Relaxed surfaces of MgS (F-43m)

Miller indices refer to the conventional cell with roughly a = 5.7 Å. A slab's termination, or an adsorbate's site, needn't be the most stable one. Unless it was free, the lattice is the bulk crystal's, which may come from another functional.

A (110) slab (8 Mg and 8 S atoms), relaxed in r2SCAN:
16
Lattice="4.0034 0 0 0 5.6617 0 0 0 28.3321" pbc="T T F"
S 2.002 1.435 7.076
Mg 0 0.271 7.513
Mg 2.002 2.782 9.087
S 0 4.196 9.183
S 2.002 1.376 11.136
Mg 0 5.616 11.195
Mg 2.002 2.778 13.146
S 0 4.193 13.182
S 2.002 1.363 15.15
Mg 0 5.609 15.186
Mg 2.002 2.785 17.137
S 0 4.207 17.196
S 2.002 1.365 19.149
Mg 0 5.613 19.245
Mg 2.002 3.102 20.819
S 0 4.266 21.256
